Relaxed structures from a DFT study of an O vacancy holding one H in amorphous In-Ga-Zn oxide (In:Ga:Zn = 3:2:1)

They can include metastable forms and reference structures, such as a clean host or a free molecule. Learned potentials proposed many of the starting structures, and made any amorphous part.

A periodic cell (Ga24HIn36O101Zn12, charge -1), relaxed in HSE06:
174
Lattice="13.0886 0 0 0 13.0886 0 0 0 13.0886" pbc="T T T"
O 0.873 5.528 0.005
O 2.748 0.638 0.092
O 5.121 2.912 0.057
O 8.236 9.942 0.095
O 2.978 10.78 0.221
O 3.76 5.345 0.284
Ga 7.535 8.278 0.408
O 10.569 0.328 0.499
In 12.572 7.309 0.538
O 3.186 8.085 0.586
O 10.751 8.296 0.91
O 0.054 1.108 0.967
O 11.619 5.406 1.112
In 7.09 11.521 1.084
O 7.953 4.704 1.191
O 0.443 9.154 1.235
O 5.393 10.337 1.21
Ga 8.416 2.851 1.276
Zn 4.638 6.847 1.335
O 5.636 0.108 1.395
Ga 1.781 1.486 1.438
O 10.219 3.111 1.371
In 3.747 12.216 1.498
In 4.244 3.808 1.696
Zn 11.485 1.753 1.789
O 2.18 3.271 1.798
In 0.718 4.754 1.874
O 10.94 10.847 1.873
O 7.741 7.611 2.144
Zn 2.097 8.371 2.19
Zn 10.12 12.494 2.322
O 5.468 5.414 2.401
Ga 7.256 5.831 2.536
O 0.817 6.728 2.507
O 2.812 0.577 2.638
O 8.311 11.892 2.658
O 7.715 2.163 2.809
In 10.647 4.521 2.808
In 9.811 8.138 2.752
In 12.616 10.109 2.863
Zn 5.971 1.253 2.981
Zn 4.942 9.663 3.032
O 4.107 7.916 3.132
O 12.544 3.761 3.155
O 11.203 0.632 3.361
O 3.769 11.188 3.366
O 4.655 2.689 3.546
O 9.895 6.229 3.5
O 0.478 11.755 3.745
O 1.309 9.139 3.833
O 0.863 1.673 4.012
O 11.276 8.988 3.993
Ga 12.796 0.263 4.133
O 6.296 10.444 4.236
O 7.367 5.301 4.295
Ga 7.685 11.967 4.389
O 6.073 13.028 4.402
In 2.976 1.51 4.455
Ga 8.493 2.155 4.537
O 9.809 3.458 4.473
In 0.759 7.149 4.535
Ga 0.434 3.356 4.71
In 2.18 10.885 4.727
Ga 4.093 7.132 4.788
O 8.77 8.295 4.803
O 8.785 0.36 4.944
In 5.753 4.092 4.857
O 4.017 5.249 4.933
O 1.13 5.087 4.951
Ga 4.886 11.735 5.103
O 6.922 2.503 5.446
In 8.872 6.249 5.352
O 3.256 12.816 5.515
In 7 9.058 5.56
O 5.631 7.434 5.737
In 10.289 9.548 5.732
O 2.551 7.387 5.755
O 3.992 10.256 5.85
O 8.468 10.854 5.756
O 2.211 2.877 5.854
O 12.429 0.283 5.983
Ga 2.619 4.706 6.006
O 12.401 3.195 6.163
Ga 10.628 3.618 6.175
O 12.832 7.682 6.209
In 10.307 0.153 6.334
Zn 6.341 0.995 6.423
O 10.495 5.455 6.362
O 11.167 11.247 6.428
O 1.042 10.513 6.522
O 9.641 2.21 6.748
O 5.974 12.265 6.884
O 5.867 4.568 7.005
In 1.593 8.661 7.134
Ga 12.844 11.705 7.104
Ga 6.129 6.376 7.212
O 7.9 6.821 7.16
Ga 11.578 6.757 7.162
In 0.176 1.72 7.383
O 10.434 8.227 7.423
Zn 3.029 12.808 7.486
O 6.711 9.481 7.573
Zn 4.787 10.037 7.599
O 2.734 4.916 7.834
In 7.776 11.381 7.773
O 1.095 12.905 7.862
O 4.053 1.314 7.975
O 9.205 12.934 8.088
O 6.752 1.709 8.324
H 12.237 5.764 8.267
O 11.685 1.059 8.548
Ga 6.208 3.52 8.522
O 1.327 7.218 8.54
O 3.313 8.953 8.503
Zn 0.837 5.04 8.601
In 8.868 2.034 8.685
In 8.289 8.232 8.671
O 0.848 3.071 8.814
O 5.406 6.934 8.775
O 3.992 11.549 8.807
In 3.328 6.717 8.877
O 9.217 10.136 8.949
In 2.947 2.74 9.046
O 12.214 11.324 8.972
O 10.572 3.742 9.062
In 5.393 0.111 9.178
O 7.891 3.93 9.163
In 11.239 9.394 9.251
O 4.777 3.673 9.63
O 6.911 11.852 9.611
In 10.614 12.605 9.68
Ga 9.34 4.85 9.796
O 9.37 6.694 9.795
Ga 3.327 10.21 9.921
In 0.791 12.509 9.954
O 2.233 0.863 10.118
In 11.659 2.363 10.205
In 13.004 7.399 10.2
O 1.071 5.624 10.448
O 9.732 1.335 10.475
O 7.349 8.723 10.506
O 1.705 10.749 10.589
O 3.856 6.413 10.864
In 5.732 7.485 10.896
In 7.988 10.724 10.988
O 12.415 0.462 11.068
O 4.875 0.874 11.078
O 4.398 9.362 11.163
O 2.742 3.205 11.331
O 10.44 9.104 11.265
O 9.824 11.71 11.412
O 6.432 5.476 11.54
Ga 9.925 7.388 11.459
Ga 3.148 1.358 11.595
Zn 1.009 4.09 11.621
In 4.629 4.359 11.63
O 9.471 4.584 11.714
O 11.533 6.488 11.744
O 12.267 3.457 11.839
O 0.863 8.118 11.934
Zn 9.129 0.494 12.207
In 2.398 6.655 12.294
O 7.361 12.453 12.36
Ga 11.186 4.766 12.518
Ga 7.932 5.271 12.509
O 8.555 7.018 12.615
In 1.166 10.124 12.569
O 12.548 11.279 12.612
In 6.129 1.124 12.676
O 7.97 2.022 12.845
Ga 12.238 13.072 12.848
Ga 4.329 9.457 13.019
In 10.609 10.277 12.998
O 5.773 7.947 13.06

A periodic cell (Ga24HIn36O101Zn12, charge +1), relaxed in r2SCAN:
174
Lattice="13.0886 0 0 0 13.0886 0 0 0 13.0886" pbc="T T T"
O 8.307 9.942 0.049
O 2.762 0.635 0.092
O 5.107 2.896 0.099
O 3.072 10.805 0.147
O 3.828 5.364 0.42
Ga 7.571 8.288 0.385
O 10.588 0.379 0.465
In 12.618 7.34 0.584
O 3.267 8.143 0.683
O 10.768 8.306 0.799
O 0.074 1.152 0.962
O 11.658 5.416 1.04
In 7.157 11.524 1.109
O 0.495 9.202 1.244
O 5.476 10.303 1.185
Ga 8.415 2.843 1.266
O 10.225 3.138 1.266
O 8.02 4.74 1.254
O 5.672 0.096 1.437
Ga 1.807 1.479 1.45
Zn 4.697 6.844 1.468
In 3.766 12.224 1.477
In 0.702 4.714 1.739
Zn 11.54 1.851 1.826
O 2.179 3.264 1.805
In 4.252 3.792 1.773
O 10.921 10.831 1.811
O 7.791 7.623 2.134
Zn 2.135 8.414 2.235
Zn 10.168 12.52 2.257
O 0.804 6.702 2.406
O 5.517 5.373 2.549
Ga 7.293 5.861 2.598
O 2.841 0.577 2.661
In 10.563 4.576 2.718
In 9.841 8.195 2.716
O 8.368 11.944 2.682
O 7.718 2.15 2.802
In 12.618 10.157 2.833
Zn 5.969 1.254 3.02
O 12.445 3.648 2.952
Zn 4.983 9.579 2.962
O 4.079 7.884 3.2
O 11.232 0.644 3.327
O 3.755 11.101 3.308
O 4.645 2.674 3.604
O 10.106 6.315 3.578
O 0.539 11.754 3.71
O 1.273 9.092 3.842
O 0.876 1.686 4.037
O 11.284 9.053 3.977
Ga 12.82 0.24 4.092
O 6.317 10.438 4.152
O 7.486 5.33 4.343
O 9.814 3.454 4.429
Ga 7.741 11.99 4.409
In 2.974 1.505 4.51
Ga 8.476 2.163 4.545
Ga 0.245 3.345 4.54
In 0.719 7.079 4.475
O 6.082 13.015 4.47
In 5.778 4.168 4.838
O 1.137 4.953 4.764
O 8.771 8.318 4.785
In 2.169 10.795 4.764
Ga 3.997 7.14 4.892
Ga 4.833 11.664 4.872
O 8.813 0.386 5.012
O 3.96 5.235 4.976
O 6.89 2.504 5.438
In 8.982 6.307 5.421
In 6.973 9.05 5.534
O 3.258 12.744 5.474
O 5.592 7.434 5.737
In 10.287 9.545 5.727
O 2.418 7.352 5.821
O 4.057 10.214 5.812
O 8.453 10.864 5.772
O 12.455 0.215 5.94
Ga 2.539 4.598 5.957
O 2.231 2.736 6.096
O 12.36 3.176 6.085
Ga 10.585 3.645 6.132
O 12.774 7.592 6.146
In 10.359 0.227 6.42
Zn 6.254 0.986 6.397
O 10.499 5.441 6.539
O 1.04 10.489 6.55
O 11.127 11.196 6.633
O 9.615 2.277 6.822
O 5.85 4.604 6.994
Ga 12.874 11.721 7.108
O 5.938 12.287 7.052
Ga 6.09 6.417 7.226
O 7.866 6.843 7.173
In 1.292 8.557 7.231
In 0.297 1.73 7.251
Ga 11.72 6.719 7.402
Zn 3.027 12.718 7.43
O 10.393 8.217 7.455
Zn 4.97 10.377 7.499
O 6.717 9.497 7.566
O 2.447 4.953 7.766
In 7.794 11.412 7.793
O 1.13 12.917 7.852
O 3.993 1.237 7.989
O 9.209 12.95 8.155
O 6.657 1.732 8.319
O 11.692 1.105 8.405
Zn 0.483 5.012 8.383
Ga 6.175 3.554 8.495
In 8.738 1.93 8.701
H 11.295 4.664 8.73
In 8.275 8.243 8.665
O 12.809 8.366 8.739
O 5.335 6.929 8.798
O 2.7 8.439 8.787
O 3.86 11.322 8.776
O 0.692 3.076 8.88
In 2.888 2.728 9.009
In 3.301 6.388 9.027
In 11.144 9.617 9.001
O 9.129 10.181 9.006
O 12.271 11.406 9.007
O 7.917 3.891 9.135
In 5.334 0.079 9.181
O 10.72 4.021 9.195
O 4.693 3.819 9.538
O 6.861 11.861 9.642
In 10.696 12.698 9.729
O 9.374 6.726 9.8
Ga 9.206 4.909 9.878
Ga 3.199 9.934 9.856
In 0.869 12.472 9.961
O 2.211 0.915 10.14
In 11.88 2.368 10.089
O 1.35 5.748 10.098
In 13.033 7.244 10.406
O 9.82 1.466 10.455
O 7.39 8.718 10.549
O 1.694 10.686 10.598
In 5.771 7.455 10.893
O 12.441 0.478 11.024
O 3.941 6.316 11.003
In 7.951 10.77 11.011
O 4.88 0.929 11.068
O 10.891 9 11.073
O 4.361 9.224 11.123
O 2.781 3.246 11.302
Zn 1.101 4.2 11.443
Ga 9.989 7.443 11.434
O 9.862 11.684 11.384
O 6.524 5.421 11.516
Ga 3.155 1.395 11.61
O 12.379 3.522 11.725
In 4.682 4.339 11.672
O 9.472 4.555 11.728
O 11.56 6.423 11.664
O 0.915 8.098 12.008
Zn 9.166 0.582 12.198
In 2.535 6.71 12.444
O 7.424 12.491 12.382
Ga 11.203 4.7 12.48
Ga 7.978 5.294 12.571
O 8.633 7.041 12.6
In 1.213 10.161 12.586
O 12.604 11.344 12.603
In 6.133 1.116 12.695
Ga 12.268 0.047 12.836
O 7.959 2.08 12.8
O 0.927 5.516 12.933
In 10.695 10.293 12.887
Ga 4.396 9.456 12.983
O 5.812 7.901 13.076

A periodic cell (Ga24HIn36O101Zn12, charge +1), relaxed in HSE06:
174
Lattice="13.0886 0 0 0 13.0886 0 0 0 13.0886" pbc="T T T"
O 8.296 9.944 0.043
O 2.769 0.637 0.107
O 5.106 2.896 0.086
O 3.054 10.795 0.172
O 3.826 5.356 0.404
Ga 7.569 8.292 0.384
O 10.589 0.379 0.457
In 12.619 7.345 0.593
O 3.265 8.134 0.677
O 10.779 8.311 0.828
O 0.075 1.143 0.95
O 11.666 5.416 1.036
In 7.144 11.524 1.1
O 8.009 4.739 1.239
O 0.488 9.206 1.242
O 5.476 10.3 1.178
Ga 8.416 2.854 1.265
O 10.221 3.133 1.308
O 5.655 0.091 1.427
Ga 1.8 1.488 1.447
Zn 4.696 6.842 1.456
In 3.749 12.232 1.478
In 0.716 4.727 1.747
Zn 11.529 1.82 1.813
O 2.183 3.271 1.796
In 4.259 3.793 1.755
O 10.967 10.864 1.773
O 7.797 7.615 2.126
Zn 2.126 8.418 2.227
Zn 10.156 12.507 2.255
O 0.799 6.706 2.416
O 5.522 5.373 2.515
Ga 7.296 5.851 2.594
O 2.824 0.579 2.659
In 10.6 4.563 2.734
In 9.837 8.156 2.72
O 8.35 11.925 2.673
O 7.712 2.146 2.789
In 12.61 10.154 2.833
Zn 5.964 1.252 3.018
O 12.48 3.682 2.978
Zn 4.979 9.593 2.961
O 4.086 7.891 3.199
O 11.232 0.627 3.325
O 3.74 11.111 3.304
O 4.644 2.684 3.59
O 10.048 6.281 3.562
O 0.511 11.743 3.745
O 1.26 9.101 3.835
O 0.865 1.683 4.045
O 11.238 9.079 3.956
Ga 12.81 0.242 4.11
O 6.307 10.433 4.168
O 7.462 5.329 4.344
O 9.818 3.435 4.43
Ga 7.726 11.976 4.401
In 2.965 1.511 4.495
Ga 8.471 2.159 4.52
In 0.759 7.086 4.485
O 6.074 13.005 4.469
Ga 0.286 3.355 4.563
O 1.165 4.973 4.768
O 8.766 8.3 4.807
In 2.155 10.792 4.765
In 5.777 4.158 4.851
Ga 4.016 7.16 4.894
Ga 4.81 11.675 4.855
O 8.794 0.384 4.999
O 3.994 5.258 4.992
O 6.893 2.501 5.423
In 8.955 6.292 5.425
In 6.981 9.056 5.538
O 3.256 12.765 5.468
In 10.278 9.539 5.727
O 2.437 7.406 5.805
O 5.6 7.453 5.755
O 4.038 10.248 5.81
O 8.451 10.866 5.768
O 12.429 0.237 5.957
O 2.252 2.765 6.045
Ga 2.568 4.614 5.954
O 12.379 3.19 6.094
Ga 10.595 3.63 6.124
O 12.799 7.572 6.149
In 10.332 0.197 6.389
Zn 6.28 0.98 6.397
O 10.486 5.43 6.508
O 1.03 10.488 6.55
O 11.129 11.206 6.575
O 9.65 2.255 6.833
O 5.873 4.603 7.006
Ga 12.86 11.721 7.098
O 5.963 12.294 7.077
Ga 6.09 6.419 7.234
O 7.866 6.842 7.19
In 1.281 8.565 7.237
In 0.265 1.73 7.276
Ga 11.711 6.703 7.381
O 10.423 8.221 7.447
Zn 3.02 12.723 7.431
Zn 4.978 10.397 7.484
O 6.726 9.504 7.557
O 2.454 5.027 7.74
In 7.803 11.402 7.8
O 1.115 12.918 7.852
O 3.991 1.22 8.03
O 9.224 12.938 8.145
O 6.671 1.73 8.318
Zn 0.514 5.004 8.374
O 11.707 1.123 8.455
Ga 6.184 3.548 8.505
In 8.746 1.92 8.688
In 8.261 8.244 8.67
H 11.303 4.675 8.751
O 5.328 6.926 8.804
O 12.83 8.395 8.773
O 2.693 8.452 8.784
O 3.87 11.318 8.78
O 0.75 3.066 8.863
In 3.296 6.417 9.029
In 11.145 9.599 9.016
O 9.136 10.158 8.989
O 12.241 11.405 8.986
In 2.898 2.685 9.059
O 7.93 3.873 9.143
In 5.352 0.067 9.184
O 10.733 4.032 9.21
O 4.703 3.783 9.551
O 6.881 11.858 9.646
In 10.691 12.699 9.728
O 9.355 6.723 9.801
Ga 9.21 4.904 9.877
Ga 3.193 9.944 9.858
In 0.846 12.468 9.954
In 11.858 2.361 10.12
O 1.354 5.748 10.103
O 2.198 0.888 10.172
O 9.808 1.458 10.445
In 13.049 7.236 10.403
O 7.369 8.726 10.536
O 1.695 10.703 10.605
In 5.761 7.46 10.896
O 12.431 0.466 11.03
O 3.933 6.317 10.999
In 7.953 10.766 11.014
O 4.885 0.895 11.079
O 10.857 9.008 11.081
O 4.345 9.227 11.129
O 2.791 3.222 11.307
Zn 1.116 4.199 11.446
Ga 9.982 7.44 11.422
O 9.857 11.675 11.372
O 6.517 5.432 11.522
Ga 3.166 1.369 11.62
O 12.379 3.539 11.71
In 4.682 4.341 11.667
O 9.481 4.577 11.732
O 11.565 6.445 11.658
O 0.911 8.09 12.014
Zn 9.158 0.578 12.197
In 2.535 6.707 12.444
O 7.42 12.489 12.388
Ga 11.22 4.73 12.466
Ga 7.977 5.308 12.566
O 8.633 7.052 12.596
In 1.209 10.155 12.583
O 12.605 11.329 12.578
In 6.134 1.116 12.698
Ga 12.265 0.025 12.838
O 7.954 2.071 12.814
O 0.937 5.515 12.942
In 10.698 10.287 12.883
Ga 4.386 9.457 12.986
O 5.814 7.907 13.069

A periodic cell (Ga24HIn36O101Zn12, charge +1), relaxed in r2SCAN:
174
Lattice="13.0886 0 0 0 13.0886 0 0 0 13.0886" pbc="T T T"
O 5.853 7.903 0.001
O 2.783 0.638 0.127
O 5.098 2.891 0.088
O 8.328 9.924 0.059
O 3.029 10.792 0.23
O 3.814 5.356 0.395
Ga 7.631 8.243 0.375
O 10.567 0.252 0.534
In 12.625 7.298 0.508
O 3.265 8.117 0.601
O 10.768 8.252 0.736
O 0.055 1.167 0.95
O 11.645 5.379 1.034
In 7.139 11.513 1.122
O 8.039 4.735 1.204
O 0.455 9.169 1.194
O 5.462 10.312 1.205
Ga 8.396 2.836 1.319
O 10.208 3.09 1.315
Ga 1.788 1.496 1.442
Zn 4.706 6.844 1.417
O 5.659 0.115 1.476
In 3.739 12.253 1.537
O 2.159 3.272 1.824
In 4.237 3.794 1.755
In 0.689 4.735 1.808
Zn 11.515 1.808 1.851
O 7.888 7.598 2.109
O 10.742 10.56 2.052
Zn 2.172 8.429 2.151
Zn 10.166 12.417 2.324
O 0.767 6.75 2.375
O 5.522 5.367 2.52
Ga 7.297 5.865 2.53
O 2.733 0.593 2.719
In 10.55 4.55 2.738
In 9.974 8.255 2.698
O 8.334 11.946 2.691
In 12.674 10.19 2.8
O 7.722 2.223 2.892
O 12.426 3.6 2.962
Zn 5.004 9.616 2.998
Zn 6.004 1.283 3.068
O 4.097 7.916 3.125
O 11.251 0.578 3.33
O 3.794 11.147 3.355
O 4.634 2.707 3.594
O 10.253 6.348 3.566
O 1.348 9.228 3.7
O 0.527 11.799 3.724
Ga 12.832 0.282 4.147
O 11.669 8.786 4.112
O 6.32 10.435 4.227
O 0.851 1.751 4.291
O 7.487 5.396 4.295
In 0.484 7.38 4.345
Ga 7.728 11.994 4.429
O 9.821 3.558 4.544
O 6.086 13.033 4.497
In 2.977 1.583 4.555
Ga 0.149 3.434 4.601
Ga 8.496 2.221 4.67
O 1.059 5.032 4.73
O 8.911 8.387 4.676
In 5.759 4.225 4.799
Ga 3.938 7.227 4.836
In 2.177 10.857 4.772
Ga 4.845 11.7 4.937
O 8.815 0.388 4.979
O 3.936 5.334 4.962
In 9.043 6.311 5.315
O 6.841 2.544 5.456
In 7.076 9.024 5.548
O 3.253 12.801 5.486
O 2.307 7.584 5.618
O 5.521 7.542 5.719
In 10.38 9.529 5.695
O 8.503 10.859 5.77
Ga 2.489 4.696 5.906
O 4.001 10.293 5.884
O 12.412 0.215 5.98
O 2.41 2.854 6.208
O 12.347 3.266 6.204
Ga 10.55 3.66 6.347
O 12.924 7.059 6.345
In 10.315 0.187 6.416
H 0.42 6.284 6.435
Zn 6.227 1.035 6.452
O 0.952 10.411 6.481
O 11.137 11.176 6.614
O 9.511 2.225 6.743
O 10.377 5.464 6.65
O 5.88 4.69 6.938
O 7.86 7.061 6.972
Ga 12.876 11.707 7.11
O 5.973 12.301 7.061
Ga 6.103 6.502 7.156
In 0.267 1.72 7.261
In 1.459 8.571 7.295
O 10.519 8.22 7.435
Zn 3.064 12.669 7.441
Zn 4.997 10.355 7.527
O 2.148 5.449 7.563
O 6.74 9.522 7.571
Ga 11.511 6.578 7.686
In 7.825 11.417 7.791
O 1.154 12.896 7.83
O 4.055 1.174 7.991
O 9.201 12.976 8.171
O 11.704 1.075 8.436
O 6.664 1.797 8.354
Ga 6.15 3.629 8.457
Zn 0.434 4.945 8.536
In 8.78 2.045 8.735
In 8.28 8.255 8.654
O 0.803 3.043 8.849
O 5.426 6.908 8.796
O 2.861 8.428 8.815
O 12.994 8.523 8.762
O 3.891 11.323 8.799
In 2.909 2.596 9.003
O 10.531 3.709 8.952
In 3.395 6.282 9.012
In 11.207 9.603 9.009
O 9.181 10.165 8.975
O 12.267 11.424 8.999
In 5.396 0.066 9.2
O 7.831 3.996 9.16
O 4.558 3.954 9.388
Ga 9.34 4.849 9.742
O 9.467 6.7 9.68
O 6.892 11.826 9.651
In 10.66 12.668 9.741
Ga 3.238 9.945 9.892
In 0.851 12.484 9.946
In 11.736 2.378 10.084
O 2.258 0.852 10.165
O 1.426 5.688 10.174
In 13.052 7.187 10.307
O 9.763 1.374 10.517
O 7.432 8.696 10.54
O 1.716 10.714 10.618
In 5.798 7.458 10.912
O 12.421 0.444 11.048
O 3.98 6.337 10.996
In 7.966 10.743 11.026
O 4.916 0.954 11.066
O 10.904 8.975 11.05
O 4.428 9.282 11.15
O 2.812 3.203 11.311
Ga 10.014 7.403 11.363
O 9.876 11.625 11.415
Zn 1.12 4.133 11.49
O 6.499 5.398 11.532
Ga 3.19 1.368 11.636
O 9.523 4.542 11.646
O 11.592 6.407 11.64
O 12.375 3.509 11.677
In 4.668 4.34 11.663
O 0.904 8.07 11.941
Zn 9.152 0.53 12.252
In 2.503 6.676 12.381
O 7.406 12.465 12.394
Ga 11.223 4.698 12.46
Ga 8.012 5.239 12.492
O 8.637 7.005 12.505
In 1.194 10.137 12.568
In 6.134 1.11 12.727
O 12.555 11.303 12.801
Ga 12.246 0.029 12.851
O 7.967 2.045 12.859
In 10.66 10.239 12.934
O 0.926 5.473 12.967
Ga 4.39 9.478 13.002

A periodic cell (Ga24HIn36O101Zn12, charge +1), relaxed in HSE06:
174
Lattice="13.0886 0 0 0 13.0886 0 0 0 13.0886" pbc="T T T"
O 2.768 0.639 0.13
O 5.106 2.898 0.068
O 8.32 9.929 0.059
O 3.012 10.787 0.242
O 3.816 5.353 0.372
Ga 7.623 8.254 0.378
O 10.56 0.238 0.547
In 12.64 7.31 0.525
O 3.269 8.115 0.602
O 10.787 8.248 0.761
O 0.048 1.141 0.974
O 11.664 5.385 1.037
In 7.123 11.518 1.113
O 8.04 4.737 1.199
O 0.465 9.176 1.209
O 5.458 10.317 1.192
Ga 8.406 2.849 1.304
O 10.216 3.084 1.348
O 5.638 0.111 1.45
Ga 1.78 1.504 1.443
Zn 4.712 6.851 1.404
In 3.724 12.26 1.523
In 4.255 3.805 1.729
O 2.169 3.28 1.802
In 0.702 4.738 1.791
Zn 11.497 1.77 1.865
O 10.75 10.557 2.044
O 7.886 7.601 2.105
Zn 2.174 8.444 2.154
Zn 10.15 12.393 2.334
O 0.78 6.742 2.372
O 5.536 5.387 2.47
Ga 7.311 5.862 2.536
O 2.745 0.603 2.704
In 10.595 4.542 2.746
In 9.968 8.219 2.704
O 8.306 11.934 2.685
In 12.657 10.166 2.82
O 7.711 2.209 2.854
Zn 5.987 1.28 3.044
O 12.471 3.646 2.998
Zn 4.999 9.64 2.989
O 4.098 7.94 3.13
O 3.768 11.158 3.343
O 11.237 0.552 3.354
O 10.144 6.309 3.543
O 4.65 2.729 3.562
O 1.331 9.221 3.719
O 0.488 11.778 3.766
O 11.633 8.758 4.091
Ga 12.819 0.279 4.178
O 6.306 10.443 4.233
O 0.85 1.733 4.26
O 7.46 5.387 4.304
In 0.557 7.344 4.35
Ga 7.693 11.979 4.418
In 2.98 1.589 4.523
O 9.822 3.507 4.503
O 6.061 13.035 4.489
Ga 8.475 2.209 4.606
Ga 0.234 3.436 4.62
O 1.087 5.073 4.747
O 8.893 8.371 4.707
In 5.754 4.214 4.816
Ga 3.972 7.266 4.844
In 2.162 10.857 4.774
Ga 4.809 11.719 4.913
O 8.767 0.39 4.964
O 3.985 5.381 4.955
In 9.004 6.304 5.334
O 6.856 2.55 5.443
O 3.239 12.818 5.479
O 2.342 7.615 5.634
In 7.077 9.05 5.551
O 5.55 7.563 5.736
In 10.384 9.496 5.693
O 8.497 10.868 5.761
Ga 2.543 4.741 5.892
O 3.991 10.32 5.873
O 12.377 0.249 6.015
O 2.47 2.911 6.072
O 12.377 3.263 6.192
Ga 10.572 3.632 6.258
O 12.956 7.083 6.334
In 10.272 0.134 6.351
Zn 6.27 1.029 6.444
H 0.46 6.321 6.45
O 0.956 10.425 6.493
O 11.149 11.18 6.512
O 10.388 5.433 6.594
O 9.588 2.196 6.754
O 5.88 4.683 6.956
O 7.865 7.026 7.021
Ga 12.857 11.708 7.101
O 6 12.307 7.078
Ga 6.099 6.496 7.168
In 0.195 1.72 7.334
In 1.443 8.591 7.296
O 10.554 8.203 7.42
Zn 3.046 12.698 7.444
Zn 5.003 10.39 7.511
O 2.197 5.487 7.551
Ga 11.519 6.546 7.647
O 6.747 9.528 7.563
In 7.838 11.407 7.795
O 1.127 12.897 7.836
O 4.058 1.172 8.022
O 9.234 12.955 8.144
O 6.699 1.786 8.34
Ga 6.169 3.612 8.466
Zn 0.475 4.939 8.501
O 11.736 1.085 8.563
In 8.814 2.05 8.711
In 8.255 8.254 8.668
O 0.91 3.059 8.777
O 5.401 6.92 8.795
O 2.837 8.47 8.814
O 13.001 8.518 8.788
O 3.898 11.335 8.801
O 9.192 10.132 8.946
O 10.523 3.693 9.032
In 3.368 6.361 9.012
In 11.206 9.566 9.021
O 12.229 11.409 8.97
In 2.944 2.581 9.051
In 5.418 0.064 9.193
O 7.844 3.978 9.168
O 4.61 3.891 9.436
O 6.916 11.829 9.648
O 9.44 6.7 9.696
In 10.642 12.645 9.74
Ga 9.329 4.849 9.765
Ga 3.223 9.982 9.898
In 0.811 12.498 9.941
O 2.228 0.846 10.183
In 11.647 2.35 10.199
O 1.415 5.698 10.158
In 13.063 7.189 10.322
O 9.722 1.333 10.517
O 7.399 8.713 10.531
O 1.699 10.745 10.63
In 5.781 7.465 10.915
O 3.963 6.342 10.985
In 7.954 10.742 11.034
O 12.399 0.41 11.092
O 4.907 0.91 11.073
O 10.887 8.974 11.058
O 4.4 9.291 11.152
O 2.818 3.188 11.315
Ga 10.012 7.399 11.36
O 9.863 11.601 11.409
Zn 1.131 4.14 11.476
O 6.494 5.424 11.542
Ga 3.185 1.346 11.636
In 4.674 4.342 11.647
O 11.599 6.423 11.637
O 12.378 3.519 11.697
O 9.525 4.571 11.675
O 0.905 8.071 11.957
Zn 9.137 0.501 12.264
In 2.511 6.68 12.391
O 7.391 12.457 12.395
Ga 11.237 4.729 12.46
Ga 8.006 5.269 12.502
O 8.638 7.028 12.51
In 1.185 10.139 12.572
In 6.132 1.115 12.717
O 12.539 11.273 12.814
O 7.964 2.026 12.87
In 10.65 10.222 12.944
Ga 12.242 13.082 12.885
O 0.935 5.481 12.959
Ga 4.378 9.483 13
O 5.852 7.92 13.077
